Relaxed structures: amorphous SiO2/HfO2 with an oxide layer of 75% Ca and 25% Al

Each slab has the added oxide between SiO2 below and HfO2 above. Learned potentials melted, quenched and relaxed it. DFT then relaxed only its middle, for up to 12 steps.

A slab (Al2Ca6Hf24O105Si24), relaxed in r2SCAN:
161
Lattice="10.5 0 0 0 10.5 0 0 0 29" pbc="T T F"
O 8.34 2.939 5.331
O 9.342 5.638 5.571
O 2.795 9.296 5.761
O 4.373 0.968 5.919
O 0.444 3.66 5.929
O 0.24 7.899 5.895
Si 9.357 4.074 6.017
O 2.63 5.498 6.036
O 7.881 7.636 6.292
O 5.598 9.187 6.341
Si 9.432 7.019 6.438
O 2.979 3.093 6.536
O 5.832 3.13 6.46
Si 4.148 9.952 6.467
O 5.072 6.774 6.629
Si 1.552 8.604 6.634
Si 7.42 2.819 6.739
Si 1.805 4.212 6.661
Si 4.413 2.364 6.767
Si 6.339 7.835 6.906
Si 3.541 6.37 7.084
O 8.438 3.956 7.415
O 2.469 7.542 7.499
O 0.802 9.751 7.498
O 7.462 1.465 7.673
O 9.897 6.681 7.978
O 1.189 4.68 8.118
O 3.784 10.035 8.059
O 4.423 2.023 8.356
O 3.766 5.393 8.359
O 6.7 7.83 8.483
Si 0.62 0.262 8.737
O 9.77 1.144 8.723
O 1.883 1.278 8.737
Si 3.447 0.871 8.921
Si 0.252 5.694 8.979
Si 8.202 1.289 9.127
Si 4.29 5.499 9.863
O 7.716 10.494 9.861
O 7.992 2.619 10.046
O 9.724 4.961 10.005
O 5.866 5.878 10.005
O 1.117 6.611 9.98
Si 6.622 7.309 9.999
O 0.582 9.908 10.182
O 3.818 0.517 10.418
O 3.894 4.091 10.521
O 3.635 6.79 10.572
O 8.126 6.979 10.591
O 6.12 8.465 11.038
Si 8.865 5.618 11.203
Si 2.147 6.803 11.208
Ca 8.702 9.249 11.232
Si 7.441 2.996 11.498
O 5.854 2.877 11.62
O 7.748 4.583 11.745
O 1.94 8.266 11.8
Si 1.063 9.617 11.757
Si 4.395 3.454 11.93
Si 3.526 0.667 11.981
O 2.021 0.269 12.337
O 2.135 5.629 12.299
O 3.556 2.195 12.435
O 9.651 6.088 12.513
Si 5.9 9.203 12.5
O 8.059 2.148 12.719
O 10.3 9.535 12.707
O 4.62 10.201 12.67
O 7.224 10.154 12.788
O 4.285 4.599 13.05
O 5.797 8.152 13.662
Si 7.523 0.988 13.787
Si 2.707 5.218 13.804
Ca 5.787 6.027 13.95
O 2.14 3.798 14.359
Hf 9.804 6.098 14.492
O 1.311 6.298 14.47
O 6.215 1.399 14.612
O 8.72 0.867 14.836
O 3.712 5.949 14.935
O 9.119 7.86 15.038
Ca 10.427 10.018 15.031
O 3.108 8.907 15.139
O 7.669 5.728 15.161
Ca 4.992 9.964 15.311
Ca 7.945 3.039 15.898
O 9.987 4.527 15.89
Hf 2.433 7.336 15.893
Al 7.812 7.267 16.069
Hf 1.62 3.43 16.208
O 6.339 8.141 16.432
O 0.684 1.733 16.508
O 0.754 8.289 16.493
O 1.572 5.317 17.074
O 3.241 3.147 17.426
Ca 4.768 4.857 17.585
O 8.802 6.921 17.619
O 3.58 7.025 17.651
O 4.242 9.936 17.744
O 9.102 2.851 17.795
O 6.669 3.775 17.781
Hf 10.222 4.979 17.935
O 9.617 10.302 17.99
Hf 5.25 8.238 18.129
Al 10.473 1.613 18.216
Hf 10.461 8.423 18.257
O 0.783 3.445 18.702
O 6.027 6.371 18.765
O 1.578 1.104 18.987
O 0.58 6.511 19.042
O 6.839 1.262 19.106
Hf 7.735 3.031 19.219
O 1.646 8.767 19.198
O 6.836 8.77 19.22
Hf 2.646 2.972 19.329
Hf 3.045 10.279 19.316
Hf 2.54 6.785 19.408
Hf 7.777 6.832 19.441
Hf 8.105 10.358 19.426
O 3.484 4.932 19.711
O 8.819 4.996 19.674
O 3.946 1.513 19.93
O 9.35 1.507 19.905
O 4.006 8.357 19.914
O 9.184 8.423 19.922
O 2.708 3.224 21.528
O 7.959 3.224 21.519
O 2.709 6.723 21.53
O 7.96 6.723 21.518
O 2.708 10.226 21.529
O 7.958 10.225 21.519
O 5.234 3.22 21.724
O 10.486 3.221 21.719
O 5.234 6.719 21.722
O 10.487 6.721 21.717
O 5.233 10.22 21.724
O 10.485 10.219 21.72
Hf 4.12 1.47 22.016
Hf 9.373 1.47 22.004
Hf 4.12 4.969 22.015
Hf 9.373 4.97 22.003
Hf 4.122 8.469 22.014
Hf 9.373 8.47 22.003
Hf 1.455 3.219 23.111
Hf 6.71 3.219 23.106
Hf 1.455 6.719 23.111
Hf 6.709 6.718 23.105
Hf 1.456 10.219 23.112
Hf 6.71 10.218 23.106
O 0.309 1.47 23.532
O 2.75 1.473 23.488
O 5.563 1.469 23.537
O 8.003 1.472 23.476
O 0.308 4.971 23.533
O 2.75 4.97 23.487
O 5.562 4.969 23.537
O 8.002 4.972 23.474
O 0.308 8.468 23.534
O 2.75 8.472 23.485
O 5.562 8.469 23.537
O 8.002 8.471 23.473

A slab (Al2Ca6Hf24O105Si24), relaxed in r2SCAN:
161
Lattice="10.5 0 0 0 10.5 0 0 0 28" pbc="T T F"
O 6.88 1.986 5.096
O 9.453 3.037 5.085
O 0.9 5.006 5.189
O 8.8 5.603 5.31
O 7.811 8.13 5.331
O 8.746 0.333 5.468
O 3.539 5.602 5.487
O 6.226 5.941 5.589
O 4.389 0.881 5.748
Si 8.409 1.913 5.671
Si 9.922 4.499 5.705
O 1.839 7.519 5.699
O 4.967 3.49 5.794
Si 7.684 6.596 5.932
Si 5.539 1.998 6.018
Si 2.026 5.938 5.952
O 10.185 8.838 6.018
O 2.057 10.131 6
Si 4.941 5.082 6.105
Si 8.664 9.329 6.079
Si 1.22 8.806 6.442
Si 3.386 0.126 6.789
O 8.416 2.32 7.242
O 10.035 4.465 7.334
O 7.998 6.759 7.546
O 3.985 9.291 7.475
O 5.978 1.661 7.564
O 1.813 5.718 7.553
O 8.048 9.364 7.599
O 4.933 5.23 7.709
O 3.024 1.074 8.033
O 1.68 3.224 8.131
O 1.264 8.725 8.064
Si 0.859 4.606 8.248
O 5.887 7.891 8.258
Si 7.259 2.281 8.358
Si 7.469 8.053 8.398
Si 2.797 2.392 8.841
O 6.792 3.785 8.772
Si 4.512 8.521 8.776
O 4.21 3.097 9.044
Si 5.28 4.292 8.964
O 3.803 7.291 9.55
O 7.666 1.553 9.742
O 9.933 7.851 9.712
Si 0.78 8.704 9.662
O 0.751 5.03 9.787
O 4.742 9.706 9.887
O 7.553 7.931 10.019
O 2.142 2.057 10.243
O 9.681 3.112 10.352
O 8.818 5.58 10.423
O 0.626 10.138 10.441
O 5.111 4.885 10.471
Si 8.827 7.168 10.698
O 1.683 7.848 10.735
Si 10.076 4.612 10.849
Si 8.527 2.187 10.998
Si 3.157 7.355 11.032
Si 4.602 9.884 11.476
Si 2.622 1.855 11.723
O 3.73 0.689 11.831
O 9.242 0.961 11.781
Si 4.282 4.609 11.817
O 3.287 5.951 11.904
Si 0.191 0.209 11.96
O 7.639 3.118 11.968
O 3.933 8.452 11.99
O 3.39 3.262 12.186
O 8.78 7.364 12.282
O 5.977 10.089 12.284
O 10.488 4.772 12.365
O 1.301 1.372 12.498
O 5.308 4.714 13.075
O 0.096 9.641 13.114
Ca 7.104 8.319 13.317
Al 6.805 3.679 13.365
Al 6.102 0.565 13.77
Ca 9.421 5.875 13.864
O 6.059 2.26 13.967
Ca 3.748 6.175 14.291
O 4.495 0.29 14.584
O 7.364 10.247 14.61
O 7.635 4.486 14.72
O 5.409 7.675 14.673
Ca 4.11 2.637 14.932
Ca 9.544 9.645 14.986
O 8.42 7.506 15.212
O 2.642 7.86 15.319
O 2.863 4.509 15.449
Hf 4.309 9.065 15.439
Hf 7.301 4.098 16.683
O 8.515 2.528 16.77
O 5.767 2.808 16.814
Hf 7.357 7.842 16.806
Ca 7.148 0.785 16.888
O 5.745 9.256 16.907
O 3.21 2.298 16.998
O 0.91 6.016 17.02
O 8.454 9.538 17.014
O 0.642 9.618 16.981
O 0.733 2.441 17.082
O 6.331 5.988 17.056
Hf 2.015 4.117 17.151
Hf 1.872 7.861 17.177
O 3.198 9.652 17.16
Hf 1.974 0.779 17.612
O 8.758 4.565 18.136
O 3.532 7.311 18.1
O 8.728 7.476 18.304
Hf 9.704 2.572 18.432
O 3.564 4.434 18.387
Hf 4.659 2.563 18.543
Hf 4.996 5.991 18.61
Hf 10.066 6.008 18.623
Hf 9.719 9.591 18.554
Hf 4.7 9.603 18.652
O 8.75 0.845 18.772
O 5.889 0.748 18.911
O 3.409 0.816 19.008
O 0.709 4.239 19.027
O 0.741 7.833 19.014
O 0.69 0.708 19.09
O 6.002 4.181 19.078
O 5.916 7.834 19.094
O 4.796 2.518 20.706
O 10.045 2.513 20.698
O 4.796 6.018 20.705
O 10.044 6.016 20.698
O 4.797 9.52 20.706
O 10.046 9.518 20.702
O 2.076 2.519 20.893
O 7.325 2.52 20.9
O 2.075 6.017 20.898
O 7.325 6.021 20.905
O 2.077 9.516 20.897
O 7.326 9.522 20.9
Hf 0.961 0.767 21.179
Hf 6.211 0.77 21.189
Hf 0.963 4.266 21.18
Hf 6.213 4.27 21.19
Hf 0.963 7.767 21.182
Hf 6.214 7.771 21.188
Hf 3.547 2.517 22.289
Hf 8.801 2.517 22.287
Hf 3.549 6.016 22.29
Hf 8.803 6.018 22.29
Hf 3.549 9.517 22.289
Hf 8.8 9.52 22.289
O 2.404 0.77 22.705
O 4.846 0.767 22.666
O 7.655 0.771 22.714
O 10.099 0.768 22.658
O 2.404 4.267 22.71
O 4.847 4.269 22.665
O 7.657 4.268 22.716
O 10.099 4.265 22.655
O 2.405 7.768 22.712
O 4.847 7.767 22.662
O 7.657 7.774 22.715
O 10.099 7.763 22.658

A slab (Al2Ca6Hf24O105Si24), relaxed in r2SCAN:
161
Lattice="10.5 0 0 0 10.5 0 0 0 29" pbc="T T F"
O 8.882 0.385 5.226
O 0.942 1.291 5.32
O 0.524 9.231 5.449
O 6.196 0.616 5.539
O 3.593 0.827 5.453
O 0.556 6.672 5.681
Si 10.387 0.167 5.806
O 7.774 2.646 6.019
O 2.601 3.229 5.962
Si 7.65 1.052 6.072
Si 2.325 1.642 6.062
O 9.667 4.363 6.178
O 2.803 8.039 6.185
Si 1.197 8.036 6.302
Si 4.857 0.524 6.437
O 7.023 5.058 6.442
O 5.389 7.23 6.368
Si 0.125 5.529 6.747
Si 8.195 3.984 6.798
O 4.294 5.002 6.773
Si 5.708 5.776 7.03
Si 4.173 8.086 7.046
O 4.696 9.592 7.138
Si 2.924 4.26 7.177
O 10.269 0.291 7.417
O 1.544 5.079 7.407
O 7.701 0.554 7.624
O 2.305 1.253 7.666
O 4.858 1.587 7.695
O 9.619 6.216 7.841
O 0.794 8.129 7.899
O 8.791 8.791 8.321
Si 8.999 10.402 8.327
O 8.339 3.732 8.395
O 3.883 7.493 8.54
Si 3.509 1.893 8.572
O 3.242 3.494 8.582
O 5.988 5.991 8.618
Si 9.894 7.629 8.577
O 8.984 0.256 9.914
O 6.19 3.323 9.916
Si 7.792 3.71 9.877
Si 3.494 7.994 10.029
O 4.035 1.607 10.112
O 0.308 4.571 10.07
O 9.907 7.243 10.151
O 2.197 8.789 10.402
O 8.197 5.142 10.541
O 4.876 8.849 10.552
Si 9.844 5.581 10.672
Ca 6.116 6.338 10.704
Si 5.338 2.285 10.846
O 8.372 2.558 10.892
O 3.582 6.556 10.877
O 6.386 0.753 10.951
Si 8.162 0.991 11.094
Si 5.469 9.898 11.625
Ca 0.616 8.386 11.79
O 5.241 2.828 12.304
O 10.044 6.029 12.252
Si 3.32 6.072 12.419
O 4.359 0.102 12.545
O 8.605 0.407 12.506
O 6.572 9.094 12.459
O 2.591 4.641 12.616
O 7.359 6.315 12.791
O 4.77 6.061 13.073
O 2.342 7.272 13.088
Si 8.861 6.553 13.247
O 2.543 2.001 13.308
O 9.194 8.194 13.287
Al 8.031 9.519 13.395
Si 3.276 0.596 13.664
O 2.188 9.81 13.712
Si 2.475 3.57 13.854
Ca 5.826 4.176 13.934
Ca 6.046 7.512 14.266
Si 2.579 8.329 14.345
O 9.152 5.784 14.637
O 1.127 3.776 14.691
O 3.685 3.948 14.925
O 4.071 8.264 14.944
O 7.377 9.492 14.997
O 3.892 0.752 15.132
O 7.462 3.128 15.386
O 6.804 5.823 15.615
O 1.742 7.814 15.609
Ca 0.58 5.819 15.69
Al 8.212 4.711 15.77
Ca 0.073 2.332 15.999
O 9.702 4.231 16.639
O 8.463 0.855 17.036
Hf 3.564 4.231 16.997
Hf 3.569 7.684 16.965
Hf 7.25 9.574 16.962
Hf 3.927 0.947 17.114
O 2.33 2.446 17.203
Hf 6.98 2.395 17.217
O 5.007 2.863 17.175
O 4.693 5.886 17.185
O 8.222 7.77 17.179
O 5.622 8.244 17.152
O 5.878 0.553 17.332
O 2.222 5.877 17.268
O 2.866 9.651 17.347
Hf 6.626 6.411 17.528
O 7.471 4.452 17.653
O 10.365 9.554 18.208
O 10.328 2.436 18.314
O 10.203 6.092 18.387
Hf 9.359 4.238 18.727
Hf 9.341 7.86 18.935
Hf 9.373 0.718 18.952
O 3.294 7.715 19.019
O 3.376 0.925 19.125
O 3.29 4.21 19.072
Hf 1.817 9.544 19.133
O 7.874 9.603 19.14
O 7.83 2.393 19.161
Hf 1.774 2.51 19.229
Hf 1.681 6.031 19.238
O 7.695 6.397 19.306
O 0.785 4.258 19.684
O 0.845 7.838 19.721
O 0.862 0.742 19.766
O 5.308 2.562 20.421
O 5.276 6.053 20.366
O 5.295 9.55 20.411
O 8.716 4.319 20.807
O 8.736 0.784 20.906
O 8.769 7.916 20.908
Hf 4.354 0.81 20.98
O 2.842 2.567 21.026
Hf 4.325 4.299 20.952
O 2.829 6.045 20.993
Hf 4.325 7.806 20.953
O 2.838 9.533 20.974
Hf 7.231 2.562 21.252
Hf 7.231 6.066 21.252
Hf 7.231 9.563 21.255
O 6.341 0.813 21.877
O 0.316 2.554 21.908
O 6.343 4.314 21.87
O 0.315 6.059 21.911
O 6.34 7.813 21.879
O 0.315 9.557 21.92
Hf 9.753 0.811 22.625
Hf 9.755 4.312 22.612
Hf 9.753 7.812 22.62
O 3.393 0.809 22.798
Hf 2.067 2.559 22.845
O 3.395 4.313 22.797
Hf 2.068 6.06 22.847
O 3.397 7.812 22.808
Hf 2.068 9.557 22.85
O 8.539 2.561 22.971
O 8.537 6.056 22.967
O 8.536 9.557 22.978
O 1.028 0.812 23.694
O 1.028 4.307 23.684
O 1.027 7.806 23.692

A slab (Al2Ca6Hf24O105Si24), relaxed in r2SCAN:
161
Lattice="10.5 0 0 0 10.5 0 0 0 29" pbc="T T F"
O 8.595 2.858 5.384
O 10.207 0.818 5.648
O 0.786 3.398 5.56
O 5.875 2.416 5.705
O 2.65 5.409 5.722
O 3.262 2.797 5.859
O 3.583 8.041 5.932
O 1.741 9.798 5.924
Si 10.053 2.413 5.986
O 4.184 0.282 6.144
Si 7.246 3.088 6.285
Si 2.167 3.931 6.263
O 9.866 8.601 6.342
Si 4.482 1.883 6.389
O 5.073 6.066 6.496
Si 3.532 6.531 6.536
O 7.477 7.368 6.534
Si 3.209 9.513 6.52
Si 0.245 10.005 6.458
O 7.181 4.684 6.567
Si 6.567 6.095 7.071
Si 8.673 8.107 7.366
O 10.048 2.59 7.596
O 7.49 2.323 7.694
O 2.063 4.099 7.898
O 4.572 2.184 7.978
O 0.291 10.341 8.048
O 2.935 6.519 8.057
O 3.147 9.309 8.122
O 8.343 9.506 8.161
Si 8.811 2.454 8.616
O 8.938 7.068 8.635
O 6.499 6.269 8.692
Si 2.335 5.307 8.968
O 5.397 10.269 8.98
Si 9.527 10.202 9.058
Si 5.026 1.349 9.289
O 9.067 1.17 9.54
Si 3.898 9.79 9.45
O 8.583 3.713 9.556
Si 7.694 6.828 9.692
O 1.025 5.521 9.873
O 3.525 0.861 9.96
O 3.558 4.907 9.968
O 6.086 2.011 10.246
O 9.74 9.403 10.446
O 7.42 8.193 10.536
O 3.722 8.78 10.678
O 8.063 5.78 10.865
Si 8.509 4.248 11.068
Si 0.78 5.113 11.435
Si 3.654 4.562 11.544
Si 8.482 9.049 11.466
O 10.032 4.109 11.62
O 4.357 3.158 11.832
Al 6.024 2.568 11.874
Ca 2.338 1.702 11.999
O 2.079 4.26 11.96
O 7.53 3.48 12.104
O 0.594 6.473 12.229
Si 3.402 9.271 12.22
O 1.969 9.949 12.331
O 7.93 10.279 12.315
O 4.376 5.701 12.376
O 4.478 10.485 12.553
O 9.088 8.086 12.656
O 3.762 8.061 13.217
Si 10.033 6.944 13.383
O 6.011 1.801 13.464
Si 4.782 6.818 13.493
O 6.346 7.115 13.451
O 0.779 1.823 13.78
Ca 0.285 9.872 13.841
Si 4.764 0.858 13.912
Ca 8.419 1.814 14.07
O 9.258 5.714 14.053
O 3.376 1.674 14.193
Ca 7.113 9.073 14.187
O 0.331 7.754 14.515
Ca 7.188 5.266 14.825
Si 1.872 1.698 14.983
O 4.533 6.27 14.995
O 5.242 10.38 15.086
O 8.806 10.311 15.156
O 1.624 0.199 15.548
O 7.635 2.951 15.842
O 2.007 2.881 16.07
Ca 10.296 6.291 16.147
Al 3.608 6.999 16.273
O 3.24 8.742 16.29
O 2.27 5.9 16.438
O 7.938 6.485 16.467
O 6.803 8.973 16.706
Hf 4.971 9.694 17.019
Hf 8.741 9.781 17.061
O 10.351 8.375 17.345
Hf 1.618 9.663 17.331
Hf 2.159 4.255 17.506
O 10.475 0.48 17.622
O 5.452 1.178 17.601
Hf 7.027 2.59 17.638
O 4.883 7.435 17.578
O 0.245 4.55 17.662
O 6.103 4.44 17.802
O 2.957 0.378 18.062
Hf 7.041 7.025 18.052
O 8.024 0.747 18.212
O 3.421 3.056 18.739
O 2.172 8.283 18.805
O 8.193 8.546 18.785
O 3.294 5.655 18.885
O 8.522 3.022 18.962
O 8.576 6.112 19.099
Hf 4.279 1.224 19.245
Hf 9.735 1.2 19.314
Hf 4.857 4.468 19.339
O 4.888 9.558 19.254
Hf 9.761 4.539 19.384
Hf 3.882 7.633 19.411
Hf 10.027 7.878 19.359
O 5.714 6.332 19.841
O 5.741 2.636 19.859
O 0.445 2.732 19.854
O 0.511 6.187 19.923
O 0.129 9.778 19.893
O 4.464 0.959 21.49
O 9.714 0.965 21.484
O 4.46 4.462 21.488
O 9.709 4.464 21.485
O 4.463 7.962 21.491
O 9.712 7.956 21.488
O 1.74 0.957 21.686
O 6.991 0.959 21.677
O 1.738 4.459 21.69
O 6.987 4.459 21.678
O 1.739 7.953 21.689
O 6.989 7.959 21.679
Hf 0.625 2.708 21.972
Hf 5.874 2.708 21.969
Hf 0.623 6.206 21.977
Hf 5.873 6.209 21.968
Hf 0.627 9.706 21.971
Hf 5.873 9.709 21.972
Hf 3.211 0.956 23.075
Hf 8.461 0.959 23.067
Hf 3.212 4.456 23.076
Hf 8.458 4.458 23.069
Hf 3.211 7.955 23.078
Hf 8.458 7.957 23.07
O 4.504 2.708 23.441
O 9.752 2.711 23.44
O 4.507 6.209 23.444
O 9.752 6.208 23.449
O 4.504 9.711 23.447
O 9.752 9.711 23.438
O 2.062 2.707 23.502
O 7.31 2.708 23.495
O 2.064 6.206 23.508
O 7.311 6.209 23.493
O 2.062 9.705 23.5
O 7.312 9.709 23.495

A slab (Al2Ca6Hf24O105Si24), relaxed in r2SCAN:
161
Lattice="10.5 0 0 0 10.5 0 0 0 29" pbc="T T F"
O 8.186 3.61 5.439
O 2.804 2.815 5.457
O 5.684 2.677 5.605
O 4.209 0.537 5.668
O 9.304 6.249 5.695
O 7.726 0.898 5.823
O 0.268 4.088 5.778
O 0.856 7.983 5.88
Si 4.201 2.12 6.03
Si 7.235 2.443 6.113
Si 9.264 4.665 6.112
O 8.827 8.846 6.122
O 6.186 9.282 6.101
O 3.549 8.567 6.188
Si 1.425 3.113 6.349
Si 9.853 7.605 6.431
Si 4.667 9.713 6.489
Si 7.643 9.903 6.514
O 0.707 1.694 6.743
Si 2.077 8.446 6.864
O 1.689 9.894 7.468
O 4.124 2.274 7.636
O 7.365 2.613 7.736
O 1.978 3.761 7.734
O 8.797 4.752 7.667
Si 0.971 0.713 8.026
O 2.145 7.383 8.096
O 10.065 7.369 8.058
O 4.688 10.034 8.078
O 7.71 10.076 8.125
Si 2.926 2.761 8.603
Si 7.881 3.848 8.653
O 10.11 0.345 8.789
O 1.993 1.491 9.033
Si 0.854 7.152 9.061
O 6.518 4.484 9.245
Si 8.709 10.256 9.376
Si 4.864 10.045 9.667
O 8.832 3.507 9.925
O 3.402 3.625 9.866
O 0.796 5.821 9.9
O 6.75 6.858 10.072
O 0.954 8.442 10.08
O 8.643 8.813 10.149
O 4.811 1.13 10.151
O 8.094 0.846 10.414
O 6.176 9.393 10.365
O 3.685 9.271 10.459
Si 6.409 5.374 10.588
Si 7.247 8.229 10.795
Si 3.626 4.298 11.31
O 4.932 5.274 11.257
Si 8.814 3.862 11.516
Al 0.813 5.663 11.625
Si 4.728 1.563 11.704
O 7.437 4.764 11.718
Si 0.774 8.67 11.651
Si 7.779 1.178 11.945
O 2.41 5.025 12.018
O 10.095 4.555 12.116
Si 3.679 9.3 12.096
O 10.32 9.873 12.123
O 6.261 1.815 12.221
O 4.063 2.97 12.229
O 0.368 7.242 12.347
O 7.426 7.841 12.337
O 8.679 2.463 12.361
O 3.916 0.413 12.512
O 2.106 9.153 12.478
O 4.517 8.281 12.919
O 7.777 10.464 12.984
Ca 9.183 8.544 13.515
Ca 1.097 0.498 13.639
Ca 6.036 7.164 13.924
Ca 5.978 3.118 14.259
Al 7.008 0.115 14.56
O 6.396 5.159 14.927
O 5.338 0.043 14.955
O 7.655 1.666 15.023
O 10.448 1.844 15.24
O 0.256 9.505 15.175
O 7.733 9.221 15.253
O 8.818 6.939 15.514
O 2.352 0.831 15.776
Si 8.972 2.146 15.838
O 8.682 3.7 16.136
O 5.09 2.383 16.228
Hf 4.168 0.5 16.446
Hf 7.667 5.373 16.387
Ca 0.659 7.531 16.362
Si 8.128 8.172 16.379
Hf 0.566 0.234 16.739
Ca 1.996 3.41 16.677
O 6.796 7.503 17.001
O 0.965 5.343 17.079
O 9.077 1.229 17.229
O 9.283 8.641 17.43
O 4.229 9.205 17.484
O 3.855 4.615 17.573
O 1.469 9.233 17.721
O 9.009 5.695 18.002
O 0.959 1.842 18.101
Hf 5.307 3.178 18.067
O 6.57 4.875 18.096
O 3.751 1.688 18.215
Hf 5.699 8.635 18.802
O 7.219 9.857 18.808
O 6.992 2.361 18.888
Hf 0.393 5.401 18.922
Hf 8.8 1.85 19.203
O 1.915 6.815 19.212
Hf 3.437 5.39 19.333
Hf 2.743 8.949 19.326
Hf 8.761 8.801 19.415
O 1.83 4.015 19.452
Hf 7.845 5.528 19.541
Hf 2.329 1.902 19.558
O 7.186 7.358 19.661
O 9.529 3.714 19.769
O 4.478 7.154 19.759
O 4.557 9.962 19.817
O 9.616 0.077 19.877
O 4.53 3.679 19.925
O 9.759 6.956 19.935
O 1.901 0.046 20.001
O 3.256 1.799 21.518
O 8.507 1.807 21.521
O 3.262 5.305 21.517
O 8.51 5.304 21.523
O 3.26 8.811 21.522
O 8.511 8.804 21.522
O 0.535 1.805 21.718
O 5.785 1.803 21.715
O 0.538 5.303 21.712
O 5.788 5.305 21.719
O 0.537 8.804 21.72
O 5.79 8.805 21.713
Hf 4.671 0.053 22.006
Hf 9.923 0.054 22.006
Hf 4.674 3.554 22.001
Hf 9.921 3.554 22.006
Hf 4.675 7.056 22.003
Hf 9.924 7.053 22.006
Hf 2.009 1.803 23.105
Hf 7.256 1.803 23.106
Hf 2.01 5.302 23.101
Hf 7.26 5.303 23.109
Hf 2.009 8.804 23.107
Hf 7.258 8.804 23.105
O 0.861 0.055 23.533
O 3.302 0.055 23.481
O 6.109 0.053 23.532
O 8.55 0.056 23.477
O 0.862 3.556 23.531
O 3.304 3.553 23.471
O 6.111 3.554 23.53
O 8.553 3.556 23.481
O 0.863 7.051 23.532
O 3.304 7.056 23.473
O 6.112 7.057 23.534
O 8.554 7.054 23.479

A slab (Al2Ca6Hf24O105Si24), relaxed in r2SCAN:
161
Lattice="10.5 0 0 0 10.5 0 0 0 28" pbc="T T F"
O 7.322 1.73 5.033
O 6.641 9.567 5.113
O 9.236 10.458 5.142
O 7.495 7.1 5.299
O 0.609 8.67 5.258
O 7.77 4.581 5.351
O 1.306 0.767 5.502
Si 7.697 0.242 5.585
O 10.034 6.24 5.564
O 4.83 7.526 5.701
O 2.22 6.694 5.758
Si 6.352 8.117 5.845
Si 0.179 10.134 5.796
Si 7.357 3.101 5.94
Si 8.454 5.959 5.941
O 3.028 2.708 5.972
O 4.219 4.967 6.061
Si 0.727 7.261 6.059
Si 3.73 6.478 6.325
O 5.844 3.1 6.557
Si 1.938 1.7 6.674
Si 4.263 3.494 6.728
O 8.655 2.882 6.868
O 7.672 0.173 7.22
O 6.643 8.289 7.428
O 0.143 10.117 7.427
O 0.671 2.4 7.474
O 8.443 6.073 7.574
O 0.541 7.594 7.659
O 2.887 0.908 7.76
O 3.634 6.554 7.923
Si 9.725 2.888 8.056
Si 7.491 9.409 8.228
O 3.903 3.24 8.32
Si 0.024 8.908 8.507
O 10.012 4.357 8.69
O 8.929 8.829 8.757
Si 3.708 1.7 8.911
Si 8.794 5.373 9.011
O 4.744 0.51 9.199
O 9.09 2.016 9.273
Si 3.604 6.994 9.488
O 7.682 4.337 9.586
O 4.463 8.362 9.633
O 6.78 9.622 9.661
O 0.787 9.51 9.785
Si 5.219 9.735 10.047
O 2.125 7.359 10.132
Si 7.891 2.803 10.204
O 9.264 6.39 10.196
O 2.955 1.983 10.309
O 6.545 2.032 10.339
O 4.051 5.738 10.364
Si 1.439 8.555 10.951
Ca 9.69 0.477 11.489
O 8.671 2.724 11.644
O 4.977 9.945 11.648
Si 3.364 2.594 11.743
Si 9.616 6.799 11.741
O 0.037 8.188 11.719
O 4.597 3.638 11.778
O 2.389 9.528 11.782
Si 4.523 5.328 11.88
O 6.001 6.069 11.906
O 2.051 3.145 12.43
Ca 10.481 3.729 12.409
Ca 6.65 1.745 12.542
Si 3.675 10.082 12.635
O 8.02 10.349 12.643
O 10.48 5.835 12.651
O 8.302 7.039 12.664
O 3.635 1.267 12.766
O 3.661 5.748 13.13
Si 6.721 6.842 13.134
O 0.35 0.967 13.384
O 6.37 8.372 13.501
Si 7.311 9.646 13.915
O 3.606 9.534 14.106
Hf 1.951 2.134 14.33
O 6.317 3 14.348
O 6.255 0.276 14.44
O 6.43 5.967 14.442
O 0.611 3.579 14.601
Ca 10.002 7.126 14.719
O 8.55 9.191 14.938
O 0.936 8.776 15.109
Hf 10.315 10.479 15.108
O 3.582 2.825 15.164
Al 6.727 4.437 15.211
Ca 3.876 5.442 15.318
Hf 5.229 1.649 15.512
O 9.016 1.808 15.569
Al 9.708 3.397 15.567
O 8.474 4.678 15.556
O 1.654 0.697 15.694
Hf 2.877 9.25 16.046
O 5.569 4.443 16.549
O 3.859 7.49 16.544
O 4.228 0.176 16.661
O 9.966 6.906 16.986
O 9.913 0.104 17.141
O 6.361 1.844 17.067
O 10.153 3.676 17.211
O 6.202 8.908 17.317
Ca 8.379 8.753 17.535
Hf 8.472 1.711 17.638
Hf 8.667 5.344 17.631
O 7.2 6.565 17.899
O 1.794 8.992 17.852
Hf 5.253 7.344 18.113
O 1.834 5.438 18.234
O 7.705 3.627 18.289
Hf 5.583 0.073 18.401
O 1.844 1.902 18.423
O 7.589 0.218 18.499
Hf 5.693 3.684 18.5
Hf 0.787 0.189 18.625
Hf 0.781 7.175 18.554
Hf 0.995 3.659 18.696
O 4.772 5.407 19.005
O 9.874 1.864 19.117
O 4.78 1.972 19.061
O 10.064 8.838 19.133
O 4.51 8.935 19.119
O 9.934 5.473 19.151
O 0.64 0.167 20.732
O 5.889 0.167 20.722
O 0.639 3.665 20.729
O 5.887 3.67 20.722
O 0.641 7.171 20.727
O 5.889 7.166 20.72
O 3.362 0.171 20.914
O 8.614 0.168 20.922
O 3.358 3.668 20.913
O 8.613 3.669 20.921
O 3.363 7.168 20.921
O 8.611 7.171 20.916
Hf 4.478 1.92 21.201
Hf 9.73 1.919 21.213
Hf 4.475 5.417 21.203
Hf 9.726 5.421 21.207
Hf 4.478 8.92 21.201
Hf 9.73 8.918 21.212
Hf 1.896 0.167 22.313
Hf 7.142 0.167 22.308
Hf 1.892 3.666 22.311
Hf 7.139 3.668 22.308
Hf 1.892 7.168 22.312
Hf 7.139 7.167 22.306
O 0.597 1.919 22.689
O 3.041 1.918 22.73
O 5.846 1.921 22.675
O 8.287 1.918 22.734
O 0.594 5.422 22.68
O 3.036 5.414 22.732
O 5.842 5.419 22.678
O 8.284 5.421 22.731
O 0.6 8.917 22.687
O 3.042 8.921 22.731
O 5.846 8.919 22.676
O 8.288 8.916 22.735
